Relaxed structures from a DFT study of an adlayer of Cp on Al/Ni-terminated NiAl(110)

They can include metastable forms and reference structures, such as a clean host or a free molecule. Learned potentials proposed many of the starting structures, and made any amorphous part.

A slab (Al56C10H10Ni56), relaxed in rev-vdW-DF2 with the first 56 atoms held:
132
Lattice="14.112 0 0 -4.704 11.6418 0 0 0 25" pbc="T T F"
Ni 0 0 6
Ni 7.056 0 6
Al 4.704 0.832 6
Al 11.76 0.832 6
Ni 2.352 1.663 6
Ni 9.408 1.663 6
Al 0 2.495 6
Al 7.056 2.495 6
Ni 4.704 3.326 6
Ni 11.76 3.326 6
Al 2.352 4.158 6
Al 9.408 4.158 6
Ni 0 4.989 6
Ni 7.056 4.989 6
Al -2.352 5.821 6
Al 4.704 5.821 6
Ni 2.352 6.652 6
Ni 9.408 6.652 6
Al 0 7.484 6
Al 7.056 7.484 6
Ni -2.352 8.316 6
Ni 4.704 8.316 6
Al 2.352 9.147 6
Al 9.408 9.147 6
Ni 0 9.979 6
Ni 7.056 9.979 6
Al -2.352 10.81 6
Al 4.704 10.81 6
Ni 3.528 0 8.037
Ni 10.584 0 8.037
Al 1.176 0.832 8.037
Al 8.232 0.832 8.037
Ni 5.88 1.663 8.037
Ni 12.936 1.663 8.037
Al 3.528 2.495 8.037
Al 10.584 2.495 8.037
Ni 1.176 3.326 8.037
Ni 8.232 3.326 8.037
Al -1.176 4.158 8.037
Al 5.88 4.158 8.037
Ni 3.528 4.989 8.037
Ni 10.584 4.989 8.037
Al 1.176 5.821 8.037
Al 8.232 5.821 8.037
Ni -1.176 6.652 8.037
Ni 5.88 6.652 8.037
Al 3.528 7.484 8.037
Al 10.584 7.484 8.037
Ni 1.176 8.316 8.037
Ni 8.232 8.316 8.037
Al -1.176 9.147 8.037
Al 5.88 9.147 8.037
Ni -3.528 9.979 8.037
Ni 3.528 9.979 8.037
Al 1.176 10.81 8.037
Al 8.232 10.81 8.037
Ni 7.062 0.013 10.028
Al 11.732 0.809 10.023
Ni 9.382 1.651 10.021
Al 7.051 2.492 10.048
Ni 4.722 3.337 10.026
Al 2.374 4.186 10.024
Ni 7.038 4.972 10.026
Ni 2.368 6.681 10.022
Al 7.04 7.469 10.05
Ni 4.707 8.314 10.046
Al 2.371 9.164 10.045
Ni 0.013 10.015 10.044
Ni 7.042 9.95 10.025
Al 4.699 0.835 10.102
Ni 2.368 1.666 10.083
Al 0 2.493 10.056
Ni 11.754 3.337 10.099
Al 9.405 4.151 10.09
Ni -0.022 5.003 10.102
Al 4.703 5.825 10.065
Ni 9.402 6.622 10.067
Al 0.005 7.48 10.081
Ni -2.345 8.323 10.105
Al 9.407 9.147 10.073
Al -2.348 10.83 10.116
Al 4.701 10.804 10.062
Ni 9.415 11.62 10.08
Al 11.759 5.815 10.158
Ni 12.862 1.594 11.924
Ni 1.258 3.375 11.925
Ni 5.924 1.69 11.992
Ni 8.172 3.293 11.988
Ni 3.545 5.01 11.996
Ni 5.849 6.656 11.999
Ni 8.183 8.281 11.972
Ni 1.25 8.365 11.974
Ni 3.558 9.974 11.998
Ni 5.853 11.619 11.991
Al 10.532 2.44 12.111
Al 3.574 2.545 12.12
Al 8.131 5.805 12.135
Al 1.234 5.859 12.111
Al 10.533 7.484 12.082
Al -1.082 9.179 12.05
Ni -3.551 9.971 12.105
Al 1.264 10.832 12.149
Al 8.169 10.772 12.118
Ni 3.586 0.001 12.172
Al 8.236 0.824 12.219
Al 1.112 0.923 12.155
Al -1.106 4.049 12.176
Al 5.866 4.163 12.225
Ni 10.444 4.969 12.168
Ni -1.142 6.769 12.174
Al 3.536 7.493 12.215
Al 5.876 9.135 12.212
C 10.72 5.971 14.08
C -2.178 6.826 14.079
C -1.758 10.5 14.09
C -1.497 4.57 14.207
C 11.152 4.607 14.161
C -1.039 5.96 14.163
C -3.206 10.294 14.186
C 3.223 0.26 14.279
H -1.033 9.735 14.396
C 1.957 0.905 14.54
H 9.776 6.314 14.508
H -2.183 7.816 14.534
C -3.767 11.588 14.493
H 4.184 0.656 14.601
H 10.528 3.813 14.572
H -0.081 6.278 14.574
H -3.648 9.381 14.584
H 13.996 0.134 14.704
H 1.83 1.958 14.789
H -0.97 3.821 14.803

A slab (Al56C15H15Ni56), relaxed in rev-vdW-DF2 with the first 56 atoms held:
142
Lattice="14.112 0 0 -4.704 11.6418 0 0 0 25" pbc="T T F"
Ni 0 0 6
Ni 7.056 0 6
Al 4.704 0.832 6
Al 11.76 0.832 6
Ni 2.352 1.663 6
Ni 9.408 1.663 6
Al 0 2.495 6
Al 7.056 2.495 6
Ni 4.704 3.326 6
Ni 11.76 3.326 6
Al 2.352 4.158 6
Al 9.408 4.158 6
Ni 0 4.989 6
Ni 7.056 4.989 6
Al -2.352 5.821 6
Al 4.704 5.821 6
Ni 2.352 6.652 6
Ni 9.408 6.652 6
Al 0 7.484 6
Al 7.056 7.484 6
Ni -2.352 8.316 6
Ni 4.704 8.316 6
Al 2.352 9.147 6
Al 9.408 9.147 6
Ni 0 9.979 6
Ni 7.056 9.979 6
Al -2.352 10.81 6
Al 4.704 10.81 6
Ni 3.528 0 8.037
Ni 10.584 0 8.037
Al 1.176 0.832 8.037
Al 8.232 0.832 8.037
Ni 5.88 1.663 8.037
Ni 12.936 1.663 8.037
Al 3.528 2.495 8.037
Al 10.584 2.495 8.037
Ni 1.176 3.326 8.037
Ni 8.232 3.326 8.037
Al -1.176 4.158 8.037
Al 5.88 4.158 8.037
Ni 3.528 4.989 8.037
Ni 10.584 4.989 8.037
Al 1.176 5.821 8.037
Al 8.232 5.821 8.037
Ni -1.176 6.652 8.037
Ni 5.88 6.652 8.037
Al 3.528 7.484 8.037
Al 10.584 7.484 8.037
Ni 1.176 8.316 8.037
Ni 8.232 8.316 8.037
Al -1.176 9.147 8.037
Al 5.88 9.147 8.037
Ni -3.528 9.979 8.037
Ni 3.528 9.979 8.037
Al 1.176 10.81 8.037
Al 8.232 10.81 8.037
Al 4.688 0.817 10.014
Ni 2.354 1.662 9.998
Al 0.014 2.5 10.019
Ni 11.77 3.349 10.045
Ni -0.009 4.981 10.024
Al -2.337 5.833 10.02
Ni 9.404 6.693 10.031
Al 0.002 7.481 10.039
Ni 4.719 8.275 10.044
Al 2.346 9.137 10.034
Ni 0.012 9.978 10.025
Al 4.696 10.798 10.022
Ni 2.337 11.626 10.047
Al 11.768 0.846 10.051
Ni 9.409 1.669 10.134
Al 7.073 2.481 10.09
Ni 4.708 3.332 10.095
Al 2.36 4.156 10.087
Al 9.404 4.15 10.059
Ni 7.017 4.967 10.116
Al 4.7 5.8 10.144
Ni 2.358 6.619 10.074
Al 7.058 7.478 10.099
Ni -2.355 8.342 10.071
Al 9.419 9.163 10.147
Ni 7.102 9.973 10.076
Al -2.356 10.806 10.092
Ni 9.41 11.625 10.104
Ni 10.532 0.018 11.93
Ni 5.802 1.567 11.931
Ni 12.998 1.723 11.941
Ni 10.651 5.02 11.931
Ni 3.58 0.001 11.986
Ni 1.132 3.31 11.979
Al 8.286 5.786 12.02
Ni -1.187 6.658 11.97
Ni 1.185 8.297 11.969
Ni 3.508 9.962 11.951
Al 1.223 0.863 12.117
Al 3.482 2.453 12.111
Ni 8.321 3.281 12.089
Al 1.084 5.821 12.127
Al 10.621 7.447 12.102
Al 3.499 7.521 12.096
Al -1.088 9.14 12.13
Al 5.844 9.2 12.054
Al 8.19 0.771 12.195
Al 10.677 2.493 12.201
Al 5.911 4.038 12.167
Al -1.161 4.178 12.202
Ni 3.39 5.006 12.17
Ni 5.893 6.697 12.157
Ni 8.237 8.263 12.156
Ni -3.402 9.969 12.181
Al 1.183 10.763 12.21
Al 8.173 10.922 12.186
C 6.031 5.899 14.144
C 3.681 6.017 14.085
C 4.932 6.815 14.084
C 9.202 8.137 14.089
C 10.43 8.967 14.104
C 5.512 4.521 14.189
C 4.046 4.633 14.151
C 8.079 9.026 14.154
C -4.084 10.339 14.184
C 8.564 10.409 14.218
C 8.6 3.031 14.292
C 8.013 1.731 14.49
C 10.017 2.876 14.511
H 8.077 3.968 14.475
H 2.753 6.406 14.508
H 9.196 7.129 14.506
H 4.959 7.821 14.508
H -2.742 8.599 14.517
H 6.943 1.53 14.552
H 10.717 3.704 14.62
H 3.39 3.873 14.577
H 7.003 6.171 14.559
H 7.109 8.732 14.557
H -3.445 11.12 14.596
C 9.05 0.81 14.765
C 10.279 1.518 14.782
H 5.975 3.777 14.844
H 8.058 11.152 14.837
H 4.219 11.385 14.937
H 11.261 1.093 14.973

A slab (Al56C15H15Ni56), relaxed in rev-vdW-DF2 with the first 56 atoms held:
142
Lattice="14.112 0 0 -4.704 11.6418 0 0 0 25" pbc="T T F"
Ni 0 0 6
Ni 7.056 0 6
Al 4.704 0.832 6
Al 11.76 0.832 6
Ni 2.352 1.663 6
Ni 9.408 1.663 6
Al 0 2.495 6
Al 7.056 2.495 6
Ni 4.704 3.326 6
Ni 11.76 3.326 6
Al 2.352 4.158 6
Al 9.408 4.158 6
Ni 0 4.989 6
Ni 7.056 4.989 6
Al -2.352 5.821 6
Al 4.704 5.821 6
Ni 2.352 6.652 6
Ni 9.408 6.652 6
Al 0 7.484 6
Al 7.056 7.484 6
Ni -2.352 8.316 6
Ni 4.704 8.316 6
Al 2.352 9.147 6
Al 9.408 9.147 6
Ni 0 9.979 6
Ni 7.056 9.979 6
Al -2.352 10.81 6
Al 4.704 10.81 6
Ni 3.528 0 8.037
Ni 10.584 0 8.037
Al 1.176 0.832 8.037
Al 8.232 0.832 8.037
Ni 5.88 1.663 8.037
Ni 12.936 1.663 8.037
Al 3.528 2.495 8.037
Al 10.584 2.495 8.037
Ni 1.176 3.326 8.037
Ni 8.232 3.326 8.037
Al -1.176 4.158 8.037
Al 5.88 4.158 8.037
Ni 3.528 4.989 8.037
Ni 10.584 4.989 8.037
Al 1.176 5.821 8.037
Al 8.232 5.821 8.037
Ni -1.176 6.652 8.037
Ni 5.88 6.652 8.037
Al 3.528 7.484 8.037
Al 10.584 7.484 8.037
Ni 1.176 8.316 8.037
Ni 8.232 8.316 8.037
Al -1.176 9.147 8.037
Al 5.88 9.147 8.037
Ni -3.528 9.979 8.037
Ni 3.528 9.979 8.037
Al 1.176 10.81 8.037
Al 8.232 10.81 8.037
Al 4.686 0.817 10.014
Ni 2.353 1.662 9.998
Al 0.013 2.501 10.02
Ni 11.769 3.349 10.046
Ni -0.01 4.981 10.025
Al -2.337 5.833 10.021
Ni 9.404 6.693 10.031
Al 0.002 7.481 10.039
Ni 4.719 8.276 10.044
Al 2.345 9.137 10.034
Ni 0.011 9.978 10.024
Al 4.696 10.799 10.022
Ni 2.336 11.626 10.047
Al 11.767 0.847 10.051
Ni 9.409 1.67 10.135
Al 7.072 2.482 10.09
Ni 4.707 3.332 10.095
Al 2.359 4.156 10.087
Al 9.404 4.151 10.059
Ni 7.017 4.968 10.116
Al 4.7 5.801 10.144
Ni 2.358 6.619 10.074
Al 7.058 7.479 10.098
Ni -2.355 8.342 10.071
Al 9.419 9.164 10.147
Ni 7.102 9.974 10.076
Al -2.357 10.807 10.092
Ni 9.409 11.626 10.104
Ni 10.532 0.021 11.931
Ni 5.8 1.568 11.93
Ni 12.995 1.724 11.943
Ni 10.649 5.02 11.932
Ni 3.506 9.962 11.95
Ni 3.578 0.002 11.986
Ni 1.13 3.31 11.98
Al 8.285 5.789 12.019
Ni -1.187 6.658 11.97
Ni 1.185 8.297 11.969
Al 1.221 0.864 12.117
Al 3.481 2.453 12.112
Ni 8.321 3.284 12.088
Al 1.085 5.82 12.128
Al 10.621 7.447 12.102
Al 3.499 7.522 12.096
Al -1.088 9.14 12.13
Al 5.844 9.203 12.053
Al 8.188 0.771 12.191
Al 10.674 2.495 12.207
Al 5.91 4.042 12.165
Al -1.164 4.179 12.205
Ni 3.392 5.006 12.17
Ni 5.892 6.703 12.156
Ni 8.236 8.265 12.156
Ni -3.401 9.968 12.181
Al 1.181 10.763 12.208
Al 8.172 10.923 12.187
C 6.033 5.91 14.14
C 3.682 6.014 14.086
C 4.928 6.82 14.082
C 9.2 8.137 14.089
C 10.431 8.963 14.102
C 5.524 4.529 14.186
C 4.057 4.632 14.152
C 8.08 9.03 14.154
C -4.079 10.337 14.183
C 8.57 10.412 14.217
C 8.61 3.038 14.293
H 6.877 1.62 14.512
C 7.955 1.769 14.469
C 10.016 2.808 14.528
H 8.135 4 14.476
H 2.753 6.397 14.509
H 9.191 7.129 14.506
H 4.951 7.825 14.506
H -2.743 8.592 14.516
H 3.406 3.868 14.577
H 7.003 6.189 14.557
H 7.108 8.74 14.556
H -3.437 11.114 14.596
C 8.94 0.792 14.745
H 10.756 3.597 14.66
C 10.203 1.436 14.788
H 5.992 3.792 14.844
H 8.068 11.157 14.838
H 4.052 11.374 14.909
H 11.158 0.957 14.986

A slab (Al56C15H15Ni56), relaxed in rev-vdW-DF2 with the first 56 atoms held:
142
Lattice="14.112 0 0 -4.704 11.6418 0 0 0 25" pbc="T T F"
Ni 0 0 6
Ni 7.056 0 6
Al 4.704 0.832 6
Al 11.76 0.832 6
Ni 2.352 1.663 6
Ni 9.408 1.663 6
Al 0 2.495 6
Al 7.056 2.495 6
Ni 4.704 3.326 6
Ni 11.76 3.326 6
Al 2.352 4.158 6
Al 9.408 4.158 6
Ni 0 4.989 6
Ni 7.056 4.989 6
Al -2.352 5.821 6
Al 4.704 5.821 6
Ni 2.352 6.652 6
Ni 9.408 6.652 6
Al 0 7.484 6
Al 7.056 7.484 6
Ni -2.352 8.316 6
Ni 4.704 8.316 6
Al 2.352 9.147 6
Al 9.408 9.147 6
Ni 0 9.979 6
Ni 7.056 9.979 6
Al -2.352 10.81 6
Al 4.704 10.81 6
Ni 3.528 0 8.037
Ni 10.584 0 8.037
Al 1.176 0.832 8.037
Al 8.232 0.832 8.037
Ni 5.88 1.663 8.037
Ni 12.936 1.663 8.037
Al 3.528 2.495 8.037
Al 10.584 2.495 8.037
Ni 1.176 3.326 8.037
Ni 8.232 3.326 8.037
Al -1.176 4.158 8.037
Al 5.88 4.158 8.037
Ni 3.528 4.989 8.037
Ni 10.584 4.989 8.037
Al 1.176 5.821 8.037
Al 8.232 5.821 8.037
Ni -1.176 6.652 8.037
Ni 5.88 6.652 8.037
Al 3.528 7.484 8.037
Al 10.584 7.484 8.037
Ni 1.176 8.316 8.037
Ni 8.232 8.316 8.037
Al -1.176 9.147 8.037
Al 5.88 9.147 8.037
Ni -3.528 9.979 8.037
Ni 3.528 9.979 8.037
Al 1.176 10.81 8.037
Al 8.232 10.81 8.037
Ni 7.061 0.002 10.033
Ni 14.101 0.001 9.992
Al 4.705 0.823 10.049
Al 11.762 0.839 10.034
Ni 9.416 1.689 10.036
Al 7.069 2.508 10.016
Ni 11.745 3.325 10.03
Al 9.408 4.163 10.044
Ni 7.044 5.027 10.047
Al 11.748 5.815 10.024
Ni -2.343 8.316 10.03
Al -2.368 10.809 10.024
Al 4.715 10.841 10.035
Ni 2.352 1.688 10.094
Al 0.002 2.495 10.091
Ni 4.663 3.333 10.077
Al 2.343 4.15 10.145
Ni -0.002 4.959 10.057
Al 4.702 5.83 10.101
Ni 2.358 6.632 10.062
Ni 9.399 6.679 10.064
Al 0.006 7.492 10.077
Al 7.059 7.5 10.145
Ni 4.746 8.329 10.069
Al 2.325 9.141 10.064
Al 9.39 9.143 10.081
Ni 7.047 9.963 10.111
Ni -0.015 9.956 10.153
Ni 5.95 1.678 11.924
Ni -1.213 6.608 11.944
Ni 3.533 10.043 11.915
Ni -1.208 11.581 11.939
Ni 10.601 0.064 11.96
Ni 12.873 1.659 11.987
Ni 8.239 3.325 11.97
Ni 10.569 4.996 11.972
Al 3.516 7.554 12.031
Ni -3.514 9.991 11.961
Al 1.13 0.791 12.102
Al 5.906 4.114 12.056
Al -1.267 4.154 12.135
Al 1.126 5.843 12.068
Al 8.265 5.779 12.097
Al 10.637 7.481 12.121
Ni 1.133 8.35 12.124
Al 8.259 10.864 12.117
Al 8.26 0.859 12.177
Al 3.59 2.389 12.172
Al 10.563 2.518 12.215
Ni 1.05 3.329 12.173
Ni 3.526 5.07 12.158
Ni 5.892 6.601 12.161
Ni 8.325 8.322 12.176
Al -1.237 9.121 12.245
Al 5.827 9.261 12.205
Al 1.189 10.882 12.186
C 1.335 4.331 14.091
C 3.688 4.27 14.14
C 2.566 5.161 14.077
C 6.866 6.486 14.097
C 8.077 7.338 14.116
C 3.202 2.885 14.201
C 1.737 2.958 14.169
C 5.728 7.357 14.176
C 7.65 8.699 14.212
C 6.191 8.742 14.255
C 0.784 8.694 14.363
H 0.398 4.697 14.513
H 6.878 5.474 14.505
H 2.588 6.158 14.521
H 9.028 6.98 14.511
H 1.241 7.722 14.541
C 1.476 9.945 14.479
H 2.559 10.06 14.507
H 1.096 2.179 14.581
H 4.655 4.56 14.553
H 4.76 7.042 14.567
C -0.612 8.971 14.592
H 8.283 9.498 14.596
C 0.519 10.964 14.711
H 5.446 0.379 14.845
H 3.711 2.142 14.82
H -1.376 8.21 14.75
H 5.657 9.5 14.831
C -0.762 10.358 14.79
H -1.704 10.876 14.957

A slab (Al56C15H15Ni56), relaxed in rev-vdW-DF2 with the first 56 atoms held:
142
Lattice="14.112 0 0 -4.704 11.6418 0 0 0 25" pbc="T T F"
Ni 0 0 6
Ni 7.056 0 6
Al 4.704 0.832 6
Al 11.76 0.832 6
Ni 2.352 1.663 6
Ni 9.408 1.663 6
Al 0 2.495 6
Al 7.056 2.495 6
Ni 4.704 3.326 6
Ni 11.76 3.326 6
Al 2.352 4.158 6
Al 9.408 4.158 6
Ni 0 4.989 6
Ni 7.056 4.989 6
Al -2.352 5.821 6
Al 4.704 5.821 6
Ni 2.352 6.652 6
Ni 9.408 6.652 6
Al 0 7.484 6
Al 7.056 7.484 6
Ni -2.352 8.316 6
Ni 4.704 8.316 6
Al 2.352 9.147 6
Al 9.408 9.147 6
Ni 0 9.979 6
Ni 7.056 9.979 6
Al -2.352 10.81 6
Al 4.704 10.81 6
Ni 3.528 0 8.037
Ni 10.584 0 8.037
Al 1.176 0.832 8.037
Al 8.232 0.832 8.037
Ni 5.88 1.663 8.037
Ni 12.936 1.663 8.037
Al 3.528 2.495 8.037
Al 10.584 2.495 8.037
Ni 1.176 3.326 8.037
Ni 8.232 3.326 8.037
Al -1.176 4.158 8.037
Al 5.88 4.158 8.037
Ni 3.528 4.989 8.037
Ni 10.584 4.989 8.037
Al 1.176 5.821 8.037
Al 8.232 5.821 8.037
Ni -1.176 6.652 8.037
Ni 5.88 6.652 8.037
Al 3.528 7.484 8.037
Al 10.584 7.484 8.037
Ni 1.176 8.316 8.037
Ni 8.232 8.316 8.037
Al -1.176 9.147 8.037
Al 5.88 9.147 8.037
Ni -3.528 9.979 8.037
Ni 3.528 9.979 8.037
Al 1.176 10.81 8.037
Al 8.232 10.81 8.037
Al 11.752 0.832 10.046
Ni 2.387 1.646 10.041
Ni 9.4 1.668 10.021
Al 0.014 2.497 10.024
Al 2.363 4.166 10.037
Ni 7.056 4.976 9.992
Al 4.707 5.818 10.044
Ni 2.357 6.637 10.038
Al 0.011 7.484 10.012
Ni -2.366 8.337 10.036
Ni 4.708 8.302 10.014
Al 4.697 10.799 10.005
Al 4.716 0.829 10.146
Al 7.039 2.472 10.072
Ni 4.73 3.312 10.069
Ni 11.765 3.335 10.149
Al 9.429 4.159 10.082
Ni 0.004 4.99 10.053
Al 11.757 5.803 10.077
Ni 9.397 6.646 10.088
Al 7.067 7.479 10.084
Al 2.363 9.127 10.052
Al 9.4 9.135 10.143
Ni 0.023 10.012 10.092
Ni 7.083 9.967 10.097
Al -2.347 10.81 10.106
Ni 2.324 11.631 10.103
Ni 9.398 11.598 10.075
Ni 12.942 1.717 11.932
Ni -1.109 6.664 11.942
Ni 3.575 9.959 11.945
Ni 5.825 11.594 11.925
Ni 1.203 3.343 11.953
Ni 8.218 3.295 11.95
Ni 3.543 4.997 11.979
Ni 5.835 6.632 11.979
Ni 1.187 8.247 11.952
Al 8.265 0.812 12.107
Al 1.142 0.882 12.05
Al 3.506 2.546 12.099
Al 5.903 4.214 12.138
Ni 10.628 4.952 12.124
Al 8.186 5.742 12.097
Al 10.639 7.445 12.064
Al -1.118 9.095 12.064
Al 5.846 9.112 12.109
Ni 3.48 0.016 12.162
Ni 5.904 1.747 12.182
Al 10.563 2.418 12.192
Al -1.104 4.171 12.235
Al 1.214 5.804 12.196
Al 3.528 7.479 12.193
Ni 8.206 8.196 12.171
Ni -3.451 9.948 12.156
Al 1.258 10.701 12.203
Al 8.164 10.897 12.178
C 3.687 0.953 14.107
C 4.885 1.823 14.119
C 9.195 8.124 14.09
C 10.417 8.966 14.075
C -4.116 10.337 14.147
C 6.034 0.975 14.213
C 8.066 8.998 14.174
C 8.531 10.386 14.212
C -0.565 11.238 14.184
C 0.896 11.223 14.253
C 11.004 4.619 14.357
H 2.731 1.296 14.505
H 4.86 2.837 14.523
H 9.232 3.26 14.538
C 10.315 3.369 14.498
H 10.547 5.59 14.535
H 9.181 7.123 14.523
H -2.754 8.609 14.501
H 6.994 1.31 14.605
C -1.708 4.345 14.572
H 7.104 8.684 14.579
H -1.175 10.42 14.568
H -3.492 11.13 14.56
C 11.274 2.353 14.732
H -0.944 5.108 14.724
C 12.555 2.96 14.789
H 1.44 10.465 14.818
H 8.02 11.133 14.825
H 11.055 1.297 14.876
H -0.613 2.446 14.954

A slab (Al56C20H20Ni56), relaxed in rev-vdW-DF2 with the first 56 atoms held:
152
Lattice="14.112 0 0 -4.704 11.6418 0 0 0 25" pbc="T T F"
Ni 0 0 6
Ni 7.056 0 6
Al 4.704 0.832 6
Al 11.76 0.832 6
Ni 2.352 1.663 6
Ni 9.408 1.663 6
Al 0 2.495 6
Al 7.056 2.495 6
Ni 4.704 3.326 6
Ni 11.76 3.326 6
Al 2.352 4.158 6
Al 9.408 4.158 6
Ni 0 4.989 6
Ni 7.056 4.989 6
Al -2.352 5.821 6
Al 4.704 5.821 6
Ni 2.352 6.652 6
Ni 9.408 6.652 6
Al 0 7.484 6
Al 7.056 7.484 6
Ni -2.352 8.316 6
Ni 4.704 8.316 6
Al 2.352 9.147 6
Al 9.408 9.147 6
Ni 0 9.979 6
Ni 7.056 9.979 6
Al -2.352 10.81 6
Al 4.704 10.81 6
Ni 3.528 0 8.037
Ni 10.584 0 8.037
Al 1.176 0.832 8.037
Al 8.232 0.832 8.037
Ni 5.88 1.663 8.037
Ni 12.936 1.663 8.037
Al 3.528 2.495 8.037
Al 10.584 2.495 8.037
Ni 1.176 3.326 8.037
Ni 8.232 3.326 8.037
Al -1.176 4.158 8.037
Al 5.88 4.158 8.037
Ni 3.528 4.989 8.037
Ni 10.584 4.989 8.037
Al 1.176 5.821 8.037
Al 8.232 5.821 8.037
Ni -1.176 6.652 8.037
Ni 5.88 6.652 8.037
Al 3.528 7.484 8.037
Al 10.584 7.484 8.037
Ni 1.176 8.316 8.037
Ni 8.232 8.316 8.037
Al -1.176 9.147 8.037
Al 5.88 9.147 8.037
Ni -3.528 9.979 8.037
Ni 3.528 9.979 8.037
Al 1.176 10.81 8.037
Al 8.232 10.81 8.037
Al 11.749 0.84 10.041
Ni 2.378 1.64 10.032
Ni 9.403 1.678 10.024
Al 0.001 2.492 10.002
Ni 7.057 4.989 9.976
Al 0 7.486 10.002
Ni -2.377 8.338 10.031
Ni 4.708 8.301 10.025
Al 2.363 9.139 10.041
Al 4.704 10.811 9.992
Ni 7.029 0 10.093
Al 4.714 0.837 10.142
Al 7.035 2.483 10.067
Ni 4.719 3.329 10.097
Ni 11.757 3.343 10.138
Al 2.367 4.175 10.07
Al 9.424 4.166 10.075
Ni 0 4.989 10.056
Al 4.689 5.813 10.075
Al 11.746 5.803 10.069
Ni 2.357 6.636 10.136
Ni 9.393 6.65 10.094
Al 7.078 7.495 10.065
Al 9.398 9.142 10.14
Ni 0.015 10.018 10.081
Ni 7.083 9.979 10.093
Al -2.353 10.81 10.104
Ni 9.393 11.603 10.079
Ni 12.935 1.723 11.924
Ni 1.141 3.308 11.927
Ni 8.232 3.306 11.944
Ni -1.14 6.67 11.926
Ni 5.882 6.675 11.942
Ni 1.177 8.254 11.924
Ni 3.584 10.002 11.925
Ni 5.824 11.621 11.925
Al 8.255 0.833 12.101
Al 1.131 0.878 12.057
Al 3.482 2.524 12.07
Al 5.934 4.227 12.101
Ni 3.514 5.021 12.126
Ni 10.604 4.961 12.127
Al 8.182 5.755 12.101
Al 10.631 7.456 12.066
Al -1.13 9.099 12.058
Al 5.855 9.148 12.099
Ni 3.465 0.017 12.158
Ni 5.899 1.764 12.181
Al 10.569 2.43 12.208
Al -1.141 4.174 12.232
Al 1.143 5.804 12.225
Al 3.543 7.55 12.211
Ni 8.208 8.219 12.177
Ni -3.469 9.956 12.159
Al 1.253 10.709 12.184
Al 8.155 10.912 12.183
C 3.69 0.972 14.087
C 4.905 1.823 14.099
C 9.187 8.155 14.102
C 10.409 8.994 14.088
C 6.04 0.954 14.184
C 8.06 9.032 14.187
C -4.121 10.366 14.157
C 8.527 10.418 14.224
C -0.585 11.247 14.157
C 0.879 11.206 14.222
C 3.265 5.369 14.345
C 10.9 4.639 14.35
H 2.744 1.326 14.502
H 4.913 2.82 14.541
H 9.2 3.192 14.542
C 10.276 3.355 14.518
H 3.833 4.454 14.509
H 10.386 5.585 14.514
C 3.82 6.684 14.52
H 9.169 7.155 14.537
H -2.76 8.634 14.504
H 7 1.271 14.591
C 12.305 4.448 14.61
C 1.853 5.482 14.607
H 4.886 6.903 14.556
H 7.095 8.723 14.588
H -1.205 10.446 14.56
H -3.494 11.161 14.562
H 1.18 4.632 14.713
H -1.092 5.261 14.733
C 11.281 2.406 14.809
C 2.766 7.575 14.82
H 1.396 10.459 14.828
H 8.015 11.172 14.825
C 12.525 3.083 14.877
C 1.559 6.832 14.881
H 11.119 1.341 14.967
H 2.871 8.646 14.981
H -0.621 2.619 15.068
H 0.571 7.246 15.073
